Relaxed surfaces of Ru3Sb3Ge4 (Im-3m)

Miller indices refer to the conventional cell with roughly a = 9.0 Å. A slab's termination, or an adsorbate's site, needn't be the most stable one. Unless it was free, the lattice is the bulk crystal's, which may come from another functional.

A (211) slab (24 Ge, 18 Ru and 18 Sb atoms), relaxed in r2SCAN:
60
Lattice="7.7914 0 0 0 12.7233 0 0 0 25.4387" pbc="T T F"
Sb 6.81 9.906 7.023
Ge 0.614 6.353 7.452
Sb 1.362 11.043 7.869
Sb 1.235 1.71 8.062
Ru 3.312 0.027 8.588
Ru 0.914 4.264 8.571
Ge 3.318 4.423 8.623
Ge 3.293 8.326 8.636
Ru 0.859 8.458 8.551
Ge 5.844 0.009 8.897
Ge 4.307 2.077 9.667
Ru 6.935 2.098 9.693
Sb 6.404 4.733 9.715
Ru 4.271 6.371 9.75
Ru 6.955 10.584 9.656
Ge 4.321 10.674 9.67
Ge 1.703 6.358 9.845
Sb 6.42 7.939 9.807
Ge 2.634 0.001 10.924
Sb 1.261 3.156 10.903
Sb 1.281 9.587 10.876
Ge 7.754 12.706 10.907
Sb 3.915 4.75 11.811
Sb 3.911 7.968 11.826
Ru 6.032 6.357 12.022
Ge 6.04 2.039 12.094
Ru 3.433 2.142 12.132
Ru 3.441 10.578 12.13
Ge 6.04 10.665 12.089
Ge 0.775 6.366 12.238
Ge 4.42 12.719 13.201
Ru 1.762 4.219 13.307
Ge 6.945 4.323 13.345
Ge 6.946 8.42 13.35
Ru 1.753 8.507 13.309
Ru 6.954 0.005 13.416
Sb 1.28 1.612 13.628
Sb 1.284 11.117 13.613
Sb 3.934 3.205 14.536
Ge 2.561 6.36 14.515
Ge 5.231 6.378 14.532
Sb 3.913 9.498 14.563
Ge 3.491 0.003 15.594
Sb 6.566 11.146 15.632
Sb 6.582 1.629 15.723
Ru 6.051 4.263 15.746
Ru 0.923 12.714 15.689
Ge 0.887 4.285 15.771
Ge 0.873 8.411 15.769
Ru 6.03 8.501 15.783
Ge 7.141 6.352 16.541
Ge 1.877 1.939 16.816
Ge 1.901 10.759 16.802
Ru 4.28 2.097 16.868
Ru 1.882 6.335 16.85
Ru 4.335 10.627 16.887
Sb 3.96 4.651 17.376
Sb 3.833 8.042 17.57
Ge 4.58 0.009 17.987
Sb 6.176 9.179 18.415

A (211) slab (24 Ge, 18 Ru and 18 Sb atoms), relaxed in r2SCAN with the first 20 atoms held:
60
Lattice="7.7914 0 0 0 12.7233 0 0 0 24.5205" pbc="T T F"
Sb 3.896 3.181 10.883
Ge 2.531 6.362 10.883
Ge 5.261 6.362 10.883
Sb 3.896 9.542 10.883
Sb 6.493 1.59 11.801
Sb 6.493 11.133 11.801
Ru 0.839 0 12.069
Ru 6.033 4.208 12.126
Ge 0.844 4.295 12.076
Ge 0.844 8.428 12.076
Ru 6.033 8.515 12.126
Ge 3.441 0 12.17
Ru 4.355 2.153 13.312
Ge 6.948 6.362 13.269
Ru 4.355 10.57 13.312
Ge 1.754 2.066 13.363
Ru 1.758 6.362 13.37
Ge 1.754 10.657 13.363
Sb 3.896 4.771 13.638
Sb 3.896 7.952 13.638
Sb 1.66 3.495 6.976
Sb 1.66 9.229 6.976
Ge 6.456 0 7.124
Ge 3.321 0 7.424
Sb 3.947 4.685 7.888
Sb 3.947 8.039 7.888
Ru 3.464 2.084 8.538
Ru 3.464 10.639 8.538
Ge 5.979 2.067 8.559
Ru 5.998 6.362 8.583
Ge 5.979 10.657 8.559
Ge 0.673 6.362 8.903
Ru 1.774 4.227 9.621
Ru 1.774 8.497 9.621
Ru 6.884 0 9.74
Ge 6.951 4.304 9.689
Ge 6.951 8.419 9.689
Ge 4.332 0 9.819
Sb 1.247 1.603 9.843
Sb 1.247 11.12 9.843
Ge 0.031 0 14.548
Ge 5.153 0 14.537
Sb 6.526 3.151 14.527
Sb 6.526 9.572 14.527
Ru 0.848 2.12 15.741
Sb 1.348 4.774 15.688
Ru 3.506 6.362 15.687
Sb 1.348 7.949 15.688
Ru 0.848 10.603 15.741
Ge 3.459 2.09 15.76
Ge 6.114 6.362 15.76
Ge 3.459 10.633 15.76
Ge 1.941 0 16.513
Ru 6.84 4.217 16.797
Ge 4.457 4.407 16.808
Ge 4.457 8.317 16.808
Ru 6.84 8.506 16.797
Ru 4.485 0 16.875
Sb 6.525 1.697 17.386
Sb 6.525 11.026 17.386

A (111) slab (32 Ge, 24 Ru and 24 Sb atoms), relaxed in r2SCAN:
80
Lattice="12.7233 0 0 6.3617 11.0187 0 0 0 24.6759" pbc="T T F"
Ge 0 0 7.692
Sb 4.895 0.884 8.226
Sb 7.828 0.884 8.226
Ru 2.138 1.234 8.161
Ru 10.585 1.234 8.161
Sb 3.213 3.797 8.226
Sb 9.51 3.797 8.226
Sb 4.68 6.338 8.226
Sb 8.043 6.338 8.226
Ru 6.362 8.55 8.161
Ge 12.723 5.14 8.251
Ge 10.813 8.449 8.251
Ge 14.634 8.449 8.251
Ge 12.723 2.393 8.879
Ge 8.434 9.822 8.879
Ge 17.012 9.822 8.879
Ru 10.642 6.144 9.029
Ru 14.805 6.144 9.029
Ru 12.723 9.749 9.029
Ge 12.723 7.346 9.9
Ge 6.362 3.673 10.255
Ge 2.049 1.183 10.589
Ru 6.362 1.204 10.557
Ge 10.675 1.183 10.589
Ru 4.223 4.907 10.557
Ru 8.5 4.907 10.557
Ge 6.362 8.653 10.589
Sb 11.106 4.542 11.027
Sb 14.341 4.542 11.027
Sb 9.486 7.347 11.027
Sb 15.96 7.347 11.027
Sb 11.104 10.149 11.027
Sb 14.343 10.149 11.027
Ge 4.235 2.445 11.481
Ge 8.488 2.445 11.481
Ru 12.723 2.482 11.487
Ge 6.362 6.128 11.481
Ru 8.511 9.778 11.487
Ru 16.936 9.778 11.487
Ge 0 0 12.199
Ge 12.723 7.346 12.477
Ge 6.362 1.218 13.195
Ge 4.235 4.9 13.195
Ge 8.488 4.9 13.195
Ru 12.723 4.864 13.189
Ru 10.574 8.587 13.189
Ru 14.873 8.587 13.189
Sb 11.106 2.804 13.648
Sb 14.341 2.804 13.648
Sb 7.981 8.216 13.648
Sb 17.466 8.216 13.648
Sb 9.599 11.018 13.648
Sb 15.848 11.018 13.648
Ru 4.223 2.438 14.119
Ru 8.5 2.438 14.119
Ru 6.362 6.142 14.119
Ge 10.675 6.163 14.087
Ge 14.772 6.163 14.087
Ge 12.723 9.711 14.087
Ge 6.362 3.673 14.421
Ge 0 0 14.776
Ru 2.081 1.202 15.646
Ru 10.642 1.202 15.646
Ru 6.362 8.615 15.646
Ge 12.723 4.952 15.797
Ge 10.65 8.543 15.797
Ge 14.796 8.543 15.797
Ge 12.723 2.206 16.425
Ge 8.272 9.916 16.425
Ge 17.174 9.916 16.425
Sb 4.68 1.008 16.45
Sb 8.043 1.008 16.45
Sb 3.213 3.549 16.45
Sb 9.51 3.549 16.45
Ru 10.585 6.111 16.515
Ru 14.861 6.111 16.515
Sb 4.895 6.462 16.45
Sb 7.828 6.462 16.45
Ru 12.723 9.815 16.515
Ge 12.723 7.346 16.984

A (321) slab (40 Ge, 30 Ru and 30 Sb atoms), relaxed in r2SCAN with the first 40 atoms held:
100
Lattice="7.7914 0 0 -2.5971 19.4352 0 0 0 27.6446" pbc="T T F"
Ge 6.038 0.415 11.778
Ru 3.436 0.491 11.843
Ge 4.351 13.36 11.839
Ru -0.839 13.455 11.806
Sb 3.896 3.124 12.019
Sb 1.299 7.982 12.019
Ru 6.033 4.635 12.583
Sb 3.896 6.247 12.62
Ge -0.066 11.106 12.62
Ge 2.663 11.106 12.62
Sb -1.299 15.965 12.62
Ge 1.754 17.596 12.559
Ge 0.844 4.616 12.681
Ru 4.355 17.577 12.657
Sb 1.299 14.229 13.221
Sb -1.299 19.088 13.221
Ru 1.758 2.285 13.397
Ru 3.436 8.756 13.434
Ge 6.038 8.851 13.401
Ge 6.948 2.361 13.463
Ge -0.844 6.419 14.244
Ru 1.758 6.514 14.211
Ge 6.038 12.91 14.182
Ru 3.436 12.986 14.248
Sb 3.896 1.041 14.423
Sb 3.896 15.618 14.423
Ge 2.531 4.165 15.025
Ge 5.261 4.165 15.025
Sb 1.299 9.023 15.025
Ge 4.351 10.655 14.963
Ru -1.758 17.129 14.987
Sb 3.896 18.741 15.025
Ru -0.839 10.636 15.062
Ge 0.844 17.11 15.086
Sb 3.896 7.288 15.626
Sb 1.299 12.147 15.626
Ru 6.033 1.815 15.838
Ge 0.844 1.91 15.806
Ru 1.758 14.779 15.801
Ge -0.844 14.855 15.867
Sb -1.309 17.142 7.28
Sb 1.213 0.783 7.684
Ge 0.613 5.481 8.026
Ru 0.795 18.467 7.979
Ge 3.358 18.545 8.197
Ru 4.41 16.359 8.675
Ru 0.95 3.206 8.762
Ge 3.355 3.368 8.83
Ge 1.877 16.458 8.932
Ge 4.348 0.885 9.439
Sb -1.227 14.757 9.412
Ru 6.981 0.963 9.456
Ge 3.335 7.199 9.544
Ru 0.926 7.338 9.544
Sb 1.245 9.949 9.484
Sb 6.447 3.513 10.016
Sb 1.275 13.223 10.008
Ge 1.74 5.055 10.338
Ru 4.3 5.075 10.307
Ru 3.362 11.514 10.339
Ge 0.014 18.057 10.282
Ge 5.179 18.078 10.262
Sb 6.431 6.656 10.611
Ge 5.872 11.474 10.628
Sb 1.298 1.699 10.835
Ru -0.838 9.245 11.04
Ge 3.501 15.786 10.985
Ge 4.334 9.282 11.051
Ru 0.829 15.715 11.064
Ge 0.854 5.985 16.597
Ru 1.772 18.991 16.564
Ru 6.011 6.038 16.659
Ge -0.914 18.903 16.658
Sb 3.894 13.581 16.84
Ge 7.121 3.795 16.987
Sb 6.559 8.651 16.971
Ru 1.793 3.732 17.29
Ge 3.459 10.226 17.284
Ru 0.908 10.199 17.354
Ge 5.201 16.617 17.395
Ge 2.588 16.666 17.365
Sb -1.242 11.768 17.572
Sb 3.932 2 17.667
Ru 4.325 7.936 18.141
Ge 1.871 8.05 18.072
Sb 6.415 0.513 18.242
Ru -1.801 14.292 18.221
Ge 0.829 14.441 18.201
Sb 3.815 5.27 18.305
Ge 0.697 18.272 18.703
Ge 1.853 11.944 18.808
Ru 4.304 12.04 18.943
Ru -1.816 18.326 18.981
Sb 6.144 6.212 19.377
Ge -0.741 16.161 19.519
Ge 4.548 9.782 19.598
Ru 1.79 16.299 19.665
Sb 3.801 14.496 20.103
Sb 3.876 17.661 20.377
Sb -1.651 13.191 20.706

A (110) slab (16 Ge, 12 Ru and 12 Sb atoms), relaxed in r2SCAN with the first 16 atoms held:
40
Lattice="7.7914 0 0 -2.5971 7.3458 0 0 0 26.6673" pbc="T T F"
Ru 0.839 1.186 11.505
Ge 3.441 1.287 11.505
Ge 0.066 3.673 11.505
Ge 5.128 3.673 11.505
Ge 1.754 6.059 11.505
Ru 4.355 6.16 11.505
Sb 6.493 0.918 13.096
Sb -1.299 6.428 13.096
Ge 1.754 2.48 13.572
Ge 3.441 4.866 13.572
Ru 4.355 2.43 13.659
Ru 0.839 4.916 13.659
Sb 3.896 0 14.686
Sb -1.299 3.673 14.686
Ru 6.033 1.243 15.713
Ru -0.839 6.102 15.713
Ru 6.295 1.058 7.459
Ru -1.101 6.288 7.459
Ge 0.881 1.247 7.644
Ge 4.313 6.099 7.644
Sb 3.896 0 8.067
Sb -1.299 3.673 8.067
Ru 4.43 2.377 9.385
Ru 0.764 4.969 9.385
Ge 1.83 2.588 9.54
Ge 3.364 4.757 9.54
Sb 6.472 0.933 9.983
Sb -1.278 6.413 9.983
Ge 0.838 1.185 15.722
Ge 4.356 6.161 15.722
Sb 3.904 2.749 16.298
Sb 1.29 4.597 16.298
Ge 2.592 0.208 17.695
Ge -0.668 2.514 17.695
Ge 5.862 4.832 17.695
Ge 2.602 7.137 17.695
Ru 1.76 2.489 17.75
Ru 3.434 4.857 17.75
Sb 3.698 2.894 19.68
Sb 1.496 4.451 19.68
